Relaxed structures from a DFT study of one N2 molecule in organosilicate glass (SiCOH) with CH2 as a quarter of its bridges (modelled as Si32C16O48H32)

They can include metastable forms, forms that only their symmetry keeps from distorting, and reference structures, such as a clean host or a free molecule. Many lattices were held, and may come from another functional. Learned potentials proposed many of the starting structures, and made any amorphous part.

A cell of the film with one added N2 (16 C, 32 H, 2 N, 48 O and 32 Si atoms), relaxed in r2SCAN+rVV10:
130
Lattice="11.8382 0.1619 0.2626 0.1612 11.999 0.07 0.2624 0.0721 12.0268" pbc="T T T"
O 8.106 4.063 0.46
H 9.863 10.026 0.73
O 4.822 1.436 0.798
H 1.375 0.945 0.861
O 8.367 6.61 0.922
O 2.386 9.829 0.964
H 7.464 11.525 1.054
H 4.13 3.858 1.364
Si 8.543 8.112 1.55
Si 5.912 9.698 1.53
Si 8.074 5.179 1.643
H 7.312 2.482 1.729
C 6.71 11.34 1.83
O 7.048 8.618 1.945
Si 5.622 0.894 2.124
H 1.114 4.87 2.119
C 4.093 4.063 2.441
O 6.622 5.123 2.355
H 10.321 4.815 2.456
H 3.926 5.15 2.537
H 2.492 7.37 2.463
O 4.597 9.513 2.458
Si 2.979 9.675 2.459
N 10.176 0.356 2.636
C 6.705 2.287 2.62
H 0.258 3.471 2.791
H 7.286 11.152 2.753
O 2.334 1.708 2.872
H 10.56 8.322 2.924
C 1.043 4.209 2.993
C 9.355 4.963 2.96
H 1.108 8.293 3.032
Si 5.832 3.87 3.113
C 9.519 8.044 3.143
C 2.196 8.181 3.146
N 10.414 1.279 3.209
O 2.572 11.041 3.234
Si 2.635 3.287 3.258
O 4.606 0.55 3.37
H 7.393 1.99 3.417
H 9.178 4.056 3.554
Si 3.01 0.45 3.683
H 9.133 8.832 3.806
Si 9.645 6.434 4.086
Si 0.628 5.177 4.503
O 11.197 6.334 4.596
O 3.011 3.301 4.855
O 1.909 6.078 4.915
Si 2.472 7.591 4.852
C 6.032 4.113 4.964
H 7.003 4.633 5.034
H 6.912 0.777 5.087
H 5.282 4.845 5.303
O 4.047 7.545 5.256
O 8.685 6.403 5.418
C 2.628 0.599 5.466
H 1.544 0.451 5.57
H 8.254 1.808 5.608
O 0.323 4.143 5.726
H 8.916 10.651 5.833
C 7.292 1.377 5.926
O 1.699 8.553 5.898
Si 3.109 2.249 6.097
O 6.507 7.646 6.129
H 3.269 11.784 6.082
Si 6.125 2.784 6.272
Si 4.974 7.973 6.5
O 4.633 2.227 6.641
Si 7.895 7.025 6.689
O 4.766 9.545 6.816
H 10.004 11.626 6.796
C 9.116 10.975 6.867
O 2.103 2.834 7.237
Si 0.971 3.99 7.195
O 11.175 9.049 7.223
Si 7.593 0.156 7.289
Si 0.92 8.929 7.252
O 8.729 8.202 7.4
O 6.727 3.436 7.644
O 6.323 11.436 7.63
O 1.654 5.386 7.667
O 1.323 10.453 7.654
O 7.574 5.91 7.818
O 4.544 7.173 7.832
Si 9.694 9.453 7.755
Si 5.062 10.555 8.053
O 3.729 11.427 8.315
O 1.308 7.871 8.428
O 11.613 3.808 8.494
Si 6.877 4.687 8.627
O 8.048 0.862 8.693
Si 2.194 11.172 8.831
Si 1.584 6.357 8.968
O 1.46 0.648 9.159
O 5.398 5.102 9.168
Si 4.575 6.485 9.291
H 3.895 2.265 9.409
O 9.823 9.646 9.374
O 5.381 9.759 9.411
O 3.03 6.28 9.734
O 7.769 4.275 9.9
Si 11.649 4.105 10.098
H 11.175 6.472 10.175
H 2.761 9.195 10.174
Si 7.676 0.713 10.257
C 2.125 10.077 10.295
C 12.093 5.896 10.367
O 5.328 7.387 10.404
O 7.61 8.772 10.371
H 1.093 9.718 10.406
O 6.08 0.735 10.475
Si 1.8 1.597 10.478
C 3.581 2.157 10.456
O 0.893 2.947 10.501
Si 6.008 8.843 10.572
O 10.21 3.76 10.712
Si 8.879 9.742 10.7
H 3.638 3.159 10.901
O 8.408 11.296 10.887
Si 8.656 3.536 11.023
O 8.341 1.943 11.075
H 0.528 5.912 11.152
Si 4.716 0.997 11.321
O 4.138 11.563 11.575
Si 2.621 10.993 11.793
H 0.336 0.271 11.927
C 1.409 0.508 11.942
H 10.568 8.576 12.007
O 5.722 9.436 12.033
C 9.703 9.206 12.273

A cell of the film with one added N2 (16 C, 32 H, 2 N, 48 O and 32 Si atoms), relaxed in r2SCAN+rVV10:
130
Lattice="11.8382 0.1619 0.2626 0.1612 11.999 0.07 0.2624 0.0721 12.0268" pbc="T T T"
O 8.116 4.06 0.429
H 9.869 10.02 0.702
H 1.377 0.932 0.827
O 4.818 1.429 0.768
O 8.373 6.606 0.897
O 2.392 9.816 0.928
H 7.455 11.52 1.007
H 4.134 3.857 1.333
Si 8.548 8.108 1.524
Si 5.913 9.69 1.5
Si 8.081 5.174 1.614
H 7.307 2.476 1.69
C 6.711 11.334 1.791
O 7.052 8.613 1.918
Si 5.622 0.887 2.092
H 1.113 4.856 2.086
O 6.627 5.115 2.324
C 4.096 4.059 2.41
H 10.327 4.81 2.425
H 2.496 7.363 2.429
O 4.6 9.507 2.431
Si 2.982 9.668 2.426
H 3.929 5.146 2.51
C 6.705 2.28 2.585
N 10.338 12.14 2.649
H 7.298 11.148 2.708
O 2.34 1.701 2.838
H 0.262 3.458 2.764
C 9.362 4.958 2.932
H 10.56 8.329 2.906
C 1.046 4.198 2.962
H 1.111 8.283 3.001
N 10.287 1.124 3.087
Si 5.835 3.863 3.08
C 9.52 8.042 3.12
C 2.199 8.173 3.113
Si 2.64 3.279 3.226
O 2.569 11.037 3.194
O 4.609 0.539 3.339
H 7.399 1.984 3.377
H 9.186 4.051 3.525
Si 3.012 0.441 3.649
H 9.126 8.824 3.784
Si 9.652 6.429 4.057
Si 0.635 5.17 4.471
O 11.206 6.33 4.564
O 3.016 3.292 4.823
Si 2.477 7.583 4.819
C 6.037 4.105 4.932
O 1.919 6.067 4.881
H 7.009 4.623 5.002
H 6.918 0.769 5.057
O 4.052 7.54 5.223
H 5.288 4.838 5.271
C 2.633 0.588 5.433
O 8.697 6.393 5.393
H 1.55 0.438 5.541
H 8.259 1.801 5.578
O 0.328 4.138 5.695
H 8.947 10.662 5.804
C 7.298 1.369 5.896
O 1.701 8.542 5.865
H 3.277 11.774 6.046
Si 3.115 2.239 6.064
O 6.513 7.631 6.093
Si 6.13 2.776 6.241
Si 4.981 7.963 6.467
O 4.638 2.217 6.609
Si 7.901 7.017 6.66
O 4.779 9.534 6.787
C 9.13 10.975 6.845
H 10.018 11.628 6.796
O 2.108 2.824 7.203
Si 0.978 3.982 7.164
Si 0.923 8.918 7.219
O 11.177 9.037 7.192
Si 7.599 0.151 7.261
O 8.727 8.201 7.37
O 6.731 3.43 7.611
O 1.663 5.377 7.636
O 1.327 10.442 7.62
O 6.331 11.428 7.602
Si 9.699 9.446 7.726
O 7.581 5.904 7.791
O 4.55 7.161 7.798
Si 5.07 10.547 8.023
O 3.734 11.417 8.28
O 1.313 7.861 8.395
O 11.619 3.8 8.461
Si 6.882 4.679 8.596
O 8.051 0.86 8.665
Si 2.199 11.162 8.796
Si 1.59 6.348 8.937
O 1.464 0.637 9.125
O 5.404 5.093 9.139
Si 4.58 6.477 9.258
O 9.83 9.636 9.346
H 3.899 2.248 9.372
O 5.386 9.754 9.384
O 3.036 6.273 9.703
O 7.774 4.265 9.87
Si 11.655 4.095 10.066
H 11.182 6.462 10.146
H 2.768 9.184 10.138
Si 7.682 0.707 10.229
C 12.1 5.886 10.336
O 7.615 8.767 10.345
C 2.131 10.067 10.26
Si 1.805 1.585 10.444
C 3.586 2.145 10.421
O 5.334 7.38 10.37
H 1.099 9.707 10.372
O 6.086 0.727 10.45
O 0.898 2.936 10.468
Si 6.012 8.836 10.543
O 10.216 3.749 10.678
Si 8.885 9.735 10.672
H 3.643 3.149 10.86
O 8.419 11.291 10.855
Si 8.663 3.529 10.993
O 8.346 1.936 11.05
H 0.536 5.901 11.121
Si 4.719 0.988 11.29
O 4.144 11.552 11.542
Si 2.627 10.981 11.759
H 0.341 0.257 11.891
C 1.413 0.495 11.907
H 10.572 8.569 11.98
O 5.722 9.421 12.005
C 9.709 9.199 12.246

A cell of the film with one added N2 (16 C, 32 H, 2 N, 48 O and 32 Si atoms), relaxed in r2SCAN+rVV10:
130
Lattice="11.8382 0.1619 0.2626 0.1612 11.999 0.07 0.2624 0.0721 12.0268" pbc="T T T"
H 0.118 0.229 0.075
C 1.193 0.454 0.051
C 9.448 9.095 0.282
O 8.049 4.046 0.528
H 9.906 9.971 0.764
O 4.816 1.416 0.885
H 1.457 0.96 0.988
O 8.338 6.591 0.985
O 2.439 9.825 1.054
H 7.457 11.53 1.115
H 4.134 3.861 1.486
Si 8.557 8.091 1.605
Si 5.935 9.689 1.626
Si 8.063 5.161 1.714
H 7.305 2.482 1.813
C 6.722 11.338 1.907
O 7.083 8.622 2.044
Si 5.625 0.885 2.21
H 1.112 4.869 2.24
H 10.34 4.831 2.473
O 6.636 5.108 2.477
C 4.101 4.062 2.564
H 2.522 7.364 2.571
O 4.629 9.504 2.568
Si 3.012 9.671 2.557
C 6.707 2.275 2.709
H 3.943 5.15 2.664
H 7.318 11.159 2.818
H 0.262 3.472 2.918
H 10.623 8.209 2.901
O 2.349 1.711 2.98
C 9.381 4.949 2.997
C 1.047 4.211 3.117
H 1.136 8.294 3.127
Si 5.842 3.852 3.228
C 9.575 8.009 3.167
C 2.223 8.181 3.245
O 2.592 11.038 3.323
Si 2.64 3.289 3.376
O 4.618 0.543 3.465
H 7.405 1.966 3.493
H 9.232 4.03 3.581
Si 3.022 0.446 3.781
H 9.272 8.838 3.823
Si 9.647 6.414 4.136
Si 0.627 5.186 4.622
O 11.178 6.316 4.705
O 3.001 3.299 4.976
O 1.897 6.104 5.033
Si 2.489 7.606 4.959
C 6.045 4.072 5.083
H 6.868 0.734 5.159
H 7.028 4.568 5.157
H 5.311 4.82 5.427
O 8.638 6.393 5.431
O 4.066 7.535 5.361
H 1.544 0.415 5.642
C 2.625 0.583 5.561
H 8.226 1.735 5.694
O 0.329 4.168 5.858
C 7.259 1.314 6.007
O 1.727 8.59 5.995
H 8.325 10.247 6.022
Si 3.089 2.231 6.205
O 6.547 7.729 6.243
H 3.271 11.772 6.18
H 9.695 11.282 6.333
Si 6.11 2.727 6.38
Si 4.992 7.982 6.601
O 4.612 2.191 6.745
Si 7.895 6.976 6.749
N 11.046 1.31 6.772
C 8.874 10.751 6.835
O 4.721 9.542 6.928
O 2.087 2.819 7.35
Si 0.99 4.008 7.32
Si 0.908 8.954 7.331
O 11.17 9.09 7.26
Si 7.696 12.077 7.429
O 8.827 8.015 7.55
O 6.702 3.337 7.777
O 1.701 5.391 7.787
O 7.503 5.817 7.801
Si 9.667 9.378 7.808
O 1.284 10.476 7.764
O 6.243 11.448 7.774
N 10.894 1.111 7.856
O 4.598 7.148 7.921
Si 4.998 10.543 8.176
O 3.676 11.424 8.434
O 1.284 7.883 8.502
O 11.631 3.86 8.63
O 8.066 0.774 8.74
Si 6.853 4.635 8.698
Si 2.144 11.183 8.954
Si 1.603 6.385 9.069
O 1.44 0.665 9.294
O 5.385 5.063 9.262
Si 4.603 6.472 9.384
O 9.817 9.658 9.414
H 3.893 2.25 9.486
O 5.303 9.727 9.526
O 3.051 6.334 9.831
O 7.797 4.298 9.956
Si 11.674 4.142 10.236
Si 7.707 0.704 10.313
H 11.209 6.503 10.316
H 2.682 9.188 10.278
O 7.598 8.816 10.405
C 2.073 10.088 10.415
C 3.599 2.158 10.541
C 12.132 5.93 10.493
O 5.384 7.35 10.499
O 6.114 0.744 10.565
Si 1.812 1.613 10.604
O 0.903 2.965 10.636
H 1.034 9.76 10.557
Si 6.003 8.833 10.662
O 10.225 3.826 10.845
Si 8.887 9.749 10.752
H 3.68 3.163 10.974
O 8.448 11.306 10.984
O 8.389 1.954 11.083
Si 8.666 3.554 11.089
H 0.59 5.955 11.271
Si 4.736 0.99 11.395
O 4.159 11.55 11.619
Si 2.641 10.998 11.893
H 10.552 8.514 12.025
O 5.741 9.407 12.135

A cell of the film (16 C, 32 H, 48 O and 32 Si atoms), relaxed in r2SCAN+rVV10:
128
Lattice="11.8382 0.1619 0.2626 0.1612 11.999 0.07 0.2624 0.0721 12.0268" pbc="T T T"
C 9.443 9.142 0.279
O 8.136 4.064 0.483
O 4.815 1.431 0.814
H 9.853 10.04 0.761
H 1.385 0.937 0.871
O 8.384 6.61 0.949
O 2.394 9.824 0.98
H 7.45 11.517 1.052
H 4.137 3.859 1.376
Si 5.908 9.69 1.548
Si 8.547 8.112 1.578
H 7.307 2.477 1.731
Si 8.088 5.178 1.665
C 6.707 11.333 1.836
O 7.047 8.612 1.963
Si 5.623 0.889 2.136
H 1.126 4.863 2.129
O 6.631 5.118 2.365
C 4.101 4.062 2.454
H 10.328 4.812 2.489
H 2.48 7.37 2.478
O 4.598 9.505 2.484
Si 2.98 9.672 2.478
C 6.707 2.281 2.627
H 3.934 5.149 2.553
H 0.27 3.464 2.796
H 7.293 11.149 2.754
O 2.345 1.705 2.888
C 1.052 4.204 3.003
C 9.361 4.964 2.991
H 10.551 8.34 2.97
Si 5.84 3.865 3.123
H 1.103 8.298 3.055
C 9.512 8.048 3.179
C 2.191 8.181 3.163
Si 2.646 3.283 3.271
O 2.575 11.04 3.25
O 4.614 0.543 3.387
H 7.404 1.983 3.416
H 9.177 4.057 3.584
Si 3.017 0.446 3.7
H 9.111 8.826 3.844
Si 9.655 6.434 4.116
Si 0.639 5.173 4.512
O 11.213 6.337 4.607
O 3.023 3.298 4.868
O 1.926 6.067 4.923
Si 2.473 7.587 4.867
C 6.041 4.111 4.974
H 7.01 4.634 5.044
H 6.916 0.774 5.112
H 5.289 4.844 5.311
O 4.047 7.553 5.271
C 2.645 0.595 5.485
O 8.712 6.395 5.46
H 1.564 0.438 5.599
H 8.261 1.805 5.622
O 0.33 4.138 5.732
C 7.3 1.378 5.946
O 1.69 8.537 5.916
H 8.973 10.692 5.862
Si 3.122 2.248 6.111
O 6.506 7.602 6.141
H 3.297 11.784 6.097
Si 6.136 2.787 6.287
Si 4.981 7.965 6.514
O 4.644 2.233 6.66
Si 7.902 7.019 6.718
O 4.809 9.542 6.826
C 9.139 10.994 6.908
H 10.027 11.649 6.88
O 2.11 2.83 7.247
Si 0.977 3.983 7.203
O 11.168 9.037 7.248
Si 7.603 0.166 7.316
Si 0.915 8.916 7.271
O 8.708 8.224 7.416
O 6.742 3.445 7.653
O 1.655 5.381 7.678
O 1.325 10.439 7.669
O 6.334 11.446 7.662
O 4.532 7.18 7.849
Si 9.693 9.456 7.782
O 7.596 5.915 7.862
Si 5.081 10.548 8.071
O 3.736 11.405 8.326
O 1.302 7.861 8.448
O 11.616 3.795 8.495
Si 6.88 4.687 8.649
O 8.054 0.878 8.72
Si 2.201 11.156 8.844
Si 1.581 6.345 8.984
O 1.47 0.633 9.169
O 5.394 5.101 9.17
Si 4.569 6.482 9.303
H 3.894 2.268 9.426
O 9.822 9.635 9.403
O 5.4 9.751 9.428
O 3.026 6.27 9.749
O 7.748 4.262 9.936
Si 11.645 4.088 10.1
H 11.172 6.456 10.19
H 2.769 9.182 10.191
Si 7.674 0.713 10.279
C 2.131 10.064 10.31
C 12.089 5.878 10.378
O 5.325 7.379 10.419
O 7.614 8.755 10.413
H 1.099 9.703 10.422
O 6.077 0.738 10.49
Si 1.8 1.585 10.489
C 3.578 2.154 10.472
O 0.885 2.93 10.507
Si 6.009 8.831 10.595
O 10.202 3.741 10.7
Si 8.877 9.736 10.728
H 3.628 3.154 10.921
O 8.4 11.29 10.9
Si 8.655 3.527 11.045
O 8.335 1.935 11.112
H 0.524 5.887 11.164
Si 4.713 0.995 11.335
O 4.141 11.557 11.583
Si 2.625 10.985 11.807
H 0.339 0.264 11.95
C 1.412 0.499 11.955
H 10.578 8.594 12.043
O 5.71 9.421 12.055

A cell of the film with one added N2 (16 C, 32 H, 2 N, 48 O and 32 Si atoms), relaxed in r2SCAN+rVV10:
130
Lattice="12.4767 0.0585 -0.1955 0.0595 11.8126 0.023 -0.1961 0.0232 11.8297" pbc="T T T"
Si 1.969 10.899 0.051
H 2.291 3.843 0.153
C 2.333 2.78 0.417
C 10.313 0.233 0.502
H 7.647 8.541 0.491
H 1.289 2.471 0.581
O 0.504 11.205 0.614
Si 6.706 6.278 0.682
H 9.42 11.54 0.737
H 10.168 1.285 0.782
H 8.889 7.36 0.895
H 7.431 3.929 0.963
H 2.465 5.901 1.013
O 5.174 6.757 1.105
C 7.861 7.674 1.133
O 2.972 10.722 1.306
O 5.362 11.792 1.269
Si 11.764 11.292 1.485
C 7.161 4.742 1.649
O 4.733 3.27 1.91
O 11.425 9.741 1.916
Si 3.22 2.688 2.042
H 11.942 5.094 2
C 2.512 6.26 2.048
H 1.943 7.201 2.074
Si 4.042 11.549 2.189
H 8.04 4.942 2.276
Si 4.279 6.645 2.473
O 3.321 1.153 2.597
Si 5.811 4.167 2.751
H 11.732 1.434 2.939
Si 7.856 8.266 2.888
C 12.235 0.458 2.951
H 0.832 0.61 3.036
C 12.335 4.981 3.02
O 2.362 3.565 3.106
Si 1.731 5.078 3.249
O 9.262 8.995 3.224
O 6.642 9.316 3.164
H 12.116 3.946 3.327
O 4.338 8.02 3.34
Si 10.871 9.083 3.296
O 4.977 5.445 3.352
O 11.537 7.629 3.53
O 4.421 10.679 3.482
Si 5.176 9.296 3.861
O 6.437 3.292 3.959
O 7.647 7.063 3.975
H 9.049 1.989 4.089
Si 11.455 6.129 4.188
O 9.86 5.745 4.344
O 11.274 10.061 4.511
H 9.783 3.483 4.647
Si 12.029 11.505 4.647
O 2.153 5.65 4.714
C 9.121 2.668 4.956
Si 8.54 6.32 5.117
Si 7.41 3.34 5.266
O 10.999 0.667 5.482
O 5.268 9.253 5.482
H 1.548 10.189 5.494
H 1.792 0.117 5.609
C 1.105 11.144 5.804
C 7.506 5.045 5.941
C 12.189 6.027 5.898
H 6.489 5.458 6.003
Si 9.88 1.547 6.227
Si 1.519 5.536 6.21
O 9.057 7.352 6.274
O 6.245 11.574 6.292
O 6.668 2.366 6.355
H 1.398 3.053 6.394
H 12.028 7.007 6.369
H 11.581 5.313 6.472
H 3.009 3.713 6.643
Si 6.05 10.013 6.672
O 8.639 0.623 6.751
C 1.948 3.855 6.906
O 7.512 9.355 6.866
Si 7.057 0.934 6.967
H 7.88 4.959 6.972
O 2.27 6.654 7.128
H 5.014 6.937 7.256
O 10.62 2.228 7.526
Si 8.459 8.217 7.512
O 11.653 10.48 7.583
Si 0.645 11.134 7.575
O 0.46 0.876 8.023
H 5.073 5.327 7.956
O 5.218 9.895 8.067
C 4.883 6.383 8.201
O 9.699 8.847 8.32
Si 11.882 1.949 8.525
O 7.579 7.286 8.511
O 1.687 10.311 8.515
O 6.734 0.976 8.557
Si 3.073 6.602 8.555
H -0.065 7.471 8.602
Si 1.741 3.698 8.738
Si 11.087 9.532 8.784
N 9.962 5.248 8.936
O 0.159 3.301 9.014
O 2.839 8.053 9.252
O 2.641 2.495 9.393
Si 6.21 6.955 9.373
C -0.079 8.236 9.39
Si 1.591 9.041 9.532
C 2.242 5.285 9.592
Si 5.739 9.86 9.611
O 7.279 10.431 9.634
O 9.032 0.58 9.735
Si 7.491 0.219 9.77
N 10.404 5.5 9.925
O 11.444 1.304 9.953
H 1.342 5.766 10.004
H 12.164 7.789 10.14
O 5.748 8.343 10.124
O 10.85 10.481 10.09
H 2.887 5.053 10.45
Si 10.4 0.184 10.513
H 7.561 5.317 10.573
O 4.908 10.825 10.621
H 5.869 4.902 10.655
C 6.564 5.754 10.722
Si 2.812 1.808 10.846
O 2.127 0.339 10.896
O 4.408 1.59 11.071
O 1.772 9.551 11.057
O 6.837 0.663 11.191
Si 5.286 0.313 11.502

A cell of the film with one added N2 (16 C, 32 H, 2 N, 48 O and 32 Si atoms), relaxed in r2SCAN+rVV10:
130
Lattice="12.4767 0.0585 -0.1955 0.0595 11.8126 0.023 -0.1961 0.0232 11.8297" pbc="T T T"
Si 1.957 10.901 0.056
H 2.284 3.84 0.162
C 2.328 2.776 0.426
C 10.303 0.241 0.507
H 7.67 8.528 0.501
H 1.285 2.467 0.595
O 0.495 11.217 0.617
Si 6.716 6.269 0.686
H 9.411 11.544 0.737
H 10.157 1.292 0.789
H 8.903 7.343 0.918
H 7.437 3.917 0.966
H 2.469 5.888 1.016
O 5.184 6.75 1.105
C 7.874 7.661 1.147
O 2.96 10.723 1.311
O 5.353 11.787 1.265
Si 11.754 11.299 1.488
C 7.168 4.731 1.652
O 4.736 3.265 1.909
O 11.417 9.745 1.915
Si 3.222 2.685 2.046
H 11.954 5.09 2.011
C 2.518 6.254 2.049
H 1.951 7.195 2.07
Si 4.037 11.545 2.19
H 8.047 4.928 2.281
Si 4.285 6.639 2.47
O 3.323 1.151 2.603
Si 5.814 4.16 2.751
H 11.725 1.435 2.95
Si 7.861 8.26 2.901
C 12.23 0.46 2.957
H 0.825 0.613 3.035
C 12.346 4.978 3.03
O 2.371 3.564 3.115
O 9.264 8.996 3.238
O 6.644 9.308 3.171
H 12.125 3.943 3.336
Si 1.741 5.076 3.257
O 4.341 8.015 3.337
Si 10.873 9.081 3.296
O 4.983 5.441 3.351
O 11.536 7.623 3.514
O 4.421 10.673 3.479
Si 5.176 9.291 3.861
O 6.436 3.289 3.962
O 7.654 7.059 3.991
H 9.045 1.974 4.087
Si 11.462 6.13 4.191
O 9.869 5.739 4.352
O 11.292 10.049 4.513
H 9.783 3.467 4.64
O 2.165 5.654 4.72
Si 12.033 11.5 4.652
C 9.12 2.655 4.952
Si 8.55 6.313 5.129
Si 7.412 3.331 5.266
O 10.994 0.652 5.488
O 5.259 9.249 5.482
H 1.56 10.2 5.504
H 1.791 0.13 5.618
C 1.109 11.152 5.811
C 12.201 6.055 5.899
C 7.52 5.033 5.951
H 6.506 5.448 6.029
Si 9.877 1.538 6.228
Si 1.526 5.546 6.215
H 12.06 7.049 6.345
O 9.069 7.341 6.288
O 6.245 11.564 6.298
O 6.666 2.357 6.351
H 1.388 3.064 6.398
H 11.587 5.365 6.497
H 3.002 3.713 6.65
Si 6.046 10.002 6.673
O 8.636 0.617 6.756
C 1.942 3.862 6.912
O 7.504 9.334 6.861
Si 7.054 0.927 6.969
H 7.902 4.937 6.979
O 2.282 6.659 7.134
H 5.017 6.938 7.268
O 10.616 2.228 7.524
Si 8.462 8.212 7.519
O 11.653 10.489 7.587
Si 0.645 11.14 7.582
O 0.458 0.883 8.03
H 5.072 5.328 7.969
O 5.216 9.883 8.069
C 4.886 6.385 8.214
O 9.691 8.868 8.319
Si 11.876 1.955 8.527
O 7.59 7.278 8.522
O 1.682 10.313 8.523
O 6.729 0.981 8.559
Si 3.075 6.606 8.566
H -0.079 7.48 8.596
Si 1.732 3.704 8.743
Si 11.082 9.542 8.787
O 0.148 3.31 9.016
O 2.834 8.055 9.264
O 2.627 2.498 9.399
Si 6.218 6.953 9.382
C -0.089 8.239 9.389
Si 1.583 9.042 9.539
C 2.241 5.287 9.599
Si 5.739 9.858 9.612
O 7.277 10.435 9.632
O 9.026 0.59 9.739
Si 7.485 0.224 9.771
O 11.437 1.315 9.956
H 1.344 5.772 10.015
H 12.148 7.788 10.135
O 5.758 8.343 10.132
O 10.849 10.492 10.093
Si 10.395 0.193 10.518
H 2.887 5.05 10.455
H 7.584 5.336 10.571
O 4.904 10.823 10.617
N 10.248 4.709 10.708
H 5.898 4.888 10.656
C 6.579 5.751 10.727
Si 2.803 1.807 10.85
O 2.12 0.337 10.898
O 4.4 1.589 11.069
O 1.754 9.551 11.065
O 6.829 0.664 11.191
Si 5.278 0.312 11.499
N 10.478 4.032 11.56

A cell of the film with one added N2 (16 C, 32 H, 2 N, 48 O and 32 Si atoms), relaxed in r2SCAN+rVV10:
130
Lattice="12.4767 0.0585 -0.1955 0.0595 11.8126 0.023 -0.1961 0.0232 11.8297" pbc="T T T"
Si 1.943 10.897 0.058
H 2.341 3.849 0.169
C 2.355 2.784 0.431
C 10.279 0.201 0.499
H 7.655 8.519 0.481
H 1.304 2.502 0.593
O 0.486 11.215 0.632
Si 6.71 6.257 0.661
H 9.409 11.46 0.71
H 10.08 1.239 0.794
H 7.419 3.901 0.924
H 8.895 7.337 0.887
H 2.461 5.878 1.02
O 5.179 6.73 1.092
C 7.866 7.65 1.122
O 5.339 11.767 1.248
O 2.951 10.698 1.306
Si 11.738 11.292 1.495
C 7.167 4.715 1.616
O 4.758 3.221 1.947
O 11.415 9.738 1.927
H 11.951 5.082 2.006
Si 3.232 2.668 2.059
C 2.52 6.237 2.054
H 1.958 7.181 2.084
H 8.059 4.907 2.227
Si 4.027 11.525 2.18
Si 4.291 6.617 2.465
O 3.31 1.127 2.599
Si 5.84 4.147 2.748
H 11.656 1.429 2.95
Si 7.853 8.238 2.876
C 12.191 0.471 2.958
H 0.78 0.654 3.038
C 12.339 4.973 3.028
O 2.374 3.549 3.121
O 6.64 9.292 3.142
N 8.473 0.117 3.234
O 9.263 8.948 3.233
H 12.109 3.942 3.342
Si 1.738 5.061 3.26
O 4.996 5.421 3.343
O 4.348 7.99 3.336
Si 10.869 9.077 3.307
N 7.389 0.319 3.384
O 11.564 7.635 3.54
O 4.416 10.651 3.465
Si 5.177 9.275 3.847
O 6.514 3.31 3.957
O 7.621 7.044 3.967
H 9.298 2.317 4.084
Si 11.459 6.133 4.189
O 9.856 5.776 4.332
O 11.252 10.063 4.521
O 2.156 5.637 4.726
Si 12.004 11.51 4.654
H 9.836 3.678 5.027
C 9.198 2.791 5.069
Si 8.535 6.338 5.116
Si 7.438 3.374 5.295
O 10.984 0.673 5.499
O 5.272 9.251 5.467
H 1.539 10.21 5.492
H 1.767 0.141 5.602
C 1.088 11.161 5.802
C 12.183 6.017 5.9
C 7.498 5.081 5.966
H 6.484 5.499 6.014
Si 1.514 5.529 6.22
Si 9.878 1.552 6.261
O 9.059 7.384 6.256
O 6.219 11.587 6.3
O 6.673 2.381 6.351
H 1.381 3.049 6.411
H 12.02 6.995 6.373
H 11.577 5.301 6.474
O 8.622 0.621 6.732
H 2.995 3.701 6.658
Si 6.039 10.019 6.66
O 7.507 9.376 6.85
C 1.935 3.85 6.921
Si 7.045 0.944 6.963
H 7.866 5.006 7
O 2.259 6.651 7.137
H 4.996 6.945 7.255
Si 8.453 8.239 7.498
O 10.606 2.2 7.579
O 11.646 10.492 7.583
Si 0.639 11.142 7.577
H 5.06 5.332 7.947
O 0.46 0.878 8.047
O 5.204 9.879 8.051
C 4.873 6.387 8.198
O 9.684 8.871 8.314
O 7.571 7.296 8.484
O 1.679 10.305 8.507
O 6.734 0.995 8.556
Si 11.881 1.943 8.561
Si 3.065 6.602 8.563
H -0.076 7.479 8.569
Si 1.731 3.697 8.753
Si 11.079 9.537 8.778
O 0.15 3.302 9.039
O 2.827 8.052 9.263
O 2.629 2.491 9.403
Si 6.211 6.957 9.357
C -0.093 8.23 9.368
Si 1.574 9.039 9.528
C 2.245 5.282 9.604
Si 5.73 9.856 9.592
O 7.268 10.433 9.607
O 9.031 0.57 9.727
Si 7.487 0.218 9.76
O 11.448 1.297 9.989
H 1.352 5.763 10.03
H 12.143 7.769 10.109
O 5.751 8.342 10.116
O 10.853 10.475 10.092
Si 10.394 0.174 10.519
H 2.902 5.046 10.451
H 7.603 5.354 10.549
H 5.924 4.879 10.614
O 4.896 10.82 10.598
C 6.588 5.753 10.697
O 2.117 0.34 10.914
Si 2.811 1.805 10.855
O 4.408 1.584 11.059
O 1.73 9.555 11.053
O 6.832 0.644 11.187
Si 5.276 0.3 11.486
